Relaxed structures from a DFT study of the reaction Ge2H6(g) → GeH3* + GeH3* (dissociative adsorption) at the two atoms of one dimer (bare Si and bare Si) on otherwise H-covered Si(001)-2×1

They can include metastable forms and reference structures, such as a clean host or a free molecule. Learned potentials proposed many of the starting structures, and made any amorphous part.

A slab (Ge2H52Si112), relaxed in r2SCAN+rVV10 with the first 64 atoms held:
166
Lattice="15.3748 0 0 0 15.3748 0 0 0 27.5" pbc="T T F"
H 1.922 0.789 6
H 5.766 0.789 6
H 9.609 0.789 6
H 13.453 0.789 6
H 1.922 3.055 6
H 5.766 3.055 6
H 9.609 3.055 6
H 13.453 3.055 6
H 1.922 4.633 6
H 5.766 4.633 6
H 9.609 4.633 6
H 13.453 4.633 6
H 1.922 6.899 6
H 5.766 6.899 6
H 9.609 6.899 6
H 13.453 6.899 6
H 1.922 8.476 6
H 5.766 8.476 6
H 9.609 8.476 6
H 13.453 8.476 6
H 1.922 10.742 6
H 5.766 10.742 6
H 9.609 10.742 6
H 13.453 10.742 6
H 1.922 12.32 6
H 5.766 12.32 6
H 9.609 12.32 6
H 13.453 12.32 6
H 1.922 14.586 6
H 5.766 14.586 6
H 9.609 14.586 6
H 13.453 14.586 6
Si 1.922 1.922 6.968
Si 5.766 1.922 6.968
Si 9.609 1.922 6.968
Si 13.453 1.922 6.968
Si 1.922 5.766 6.968
Si 5.766 5.766 6.968
Si 9.609 5.766 6.968
Si 13.453 5.766 6.968
Si 1.922 9.609 6.968
Si 5.766 9.609 6.968
Si 9.609 9.609 6.968
Si 13.453 9.609 6.968
Si 1.922 13.453 6.968
Si 5.766 13.453 6.968
Si 9.609 13.453 6.968
Si 13.453 13.453 6.968
Si 0 1.922 8.327
Si 3.844 1.922 8.327
Si 7.687 1.922 8.327
Si 11.531 1.922 8.327
Si 0 5.766 8.327
Si 3.844 5.766 8.327
Si 7.687 5.766 8.327
Si 11.531 5.766 8.327
Si 0 9.609 8.327
Si 3.844 9.609 8.327
Si 7.687 9.609 8.327
Si 11.531 9.609 8.327
Si 0 13.453 8.327
Si 3.844 13.453 8.327
Si 7.687 13.453 8.327
Si 11.531 13.453 8.327
Si 3.875 0 9.683
Si 7.653 0 9.683
Si 11.562 0 9.684
Si 15.341 0 9.685
Si 3.883 3.845 9.688
Si 7.652 3.842 9.682
Si 11.566 3.842 9.68
Si 15.346 3.843 9.683
Si 3.879 7.688 9.686
Si 7.649 7.688 9.685
Si 11.557 7.688 9.685
Si 15.344 7.688 9.684
Si 3.882 11.529 9.688
Si 7.653 11.531 9.683
Si 11.566 11.532 9.681
Si 15.344 11.531 9.684
Si 9.61 3.835 10.947
Si 1.921 0 10.959
Si 9.607 0.002 10.957
Si 1.925 3.844 10.959
Si 1.923 7.687 10.959
Si 9.603 7.69 10.96
Si 1.924 11.529 10.959
Si 9.611 11.536 10.95
Si 5.763 0.001 11.124
Si 13.451 0 11.127
Si 13.455 3.839 11.121
Si 5.771 3.853 11.137
Si 5.764 7.688 11.134
Si 13.45 7.689 11.119
Si 5.771 11.521 11.137
Si 13.453 11.532 11.124
Si 1.922 1.922 12.274
Si 9.605 1.923 12.273
Si 1.926 5.766 12.276
Si 9.566 5.757 12.261
Si 1.924 9.608 12.277
Si 9.571 9.618 12.271
Si 1.921 13.452 12.275
Si 9.604 13.455 12.268
Si 5.766 1.922 12.525
Si 13.45 1.922 12.53
Si 5.788 5.774 12.547
Si 13.461 5.767 12.515
Si 5.788 9.6 12.549
Si 13.455 9.607 12.524
Si 5.763 13.453 12.523
Si 13.451 13.452 12.528
Si 11.414 5.726 13.723
Si 11.413 9.636 13.748
Si 0.108 1.921 13.767
Si 3.735 1.922 13.767
Si 7.793 1.93 13.767
Si 11.417 1.923 13.769
Si 0.11 5.764 13.768
Si 3.742 5.768 13.767
Si 7.812 5.845 13.812
Si 7.812 9.527 13.817
Si 0.108 9.608 13.771
Si 3.741 9.606 13.768
Si 0.108 13.453 13.768
Si 3.734 13.452 13.767
Si 7.792 13.45 13.761
Si 11.415 13.454 13.762
Si 10.526 7.674 14.684
Si 0.718 0 14.987
Si 3.126 0 14.986
Si 8.397 0 14.981
Si 10.805 -0.001 14.986
Si 0.72 3.842 14.987
Si 3.128 3.846 14.986
Si 10.782 3.842 14.984
Si 8.374 3.869 14.976
Si 0.72 7.685 14.986
Si 3.128 7.686 14.99
Si 0.719 11.531 14.987
Si 3.128 11.528 14.986
Si 8.368 11.513 14.97
Si 10.776 11.541 14.981
Si 8.234 7.683 15.286
H 11.423 7.439 16.216
H 0.182 0 16.381
H 3.659 0 16.381
H 0.182 3.844 16.381
H 3.659 3.843 16.382
H 7.866 3.841 16.38
H 11.341 3.879 16.369
H 0.183 7.681 16.382
H 3.654 7.686 16.387
H 0.181 11.53 16.382
H 3.657 11.532 16.383
H 11.335 11.542 16.369
H 7.851 11.555 16.373
H 7.865 15.371 16.377
H 11.341 15.37 16.38
H 13.069 9.213 16.712
Ge 12.097 8.273 17.412
H 9.384 10.026 17.699
H 12.854 7.164 18.138
Ge 10.296 9.273 18.645
H 9.544 8.164 19.361
H 10.923 10.221 19.66
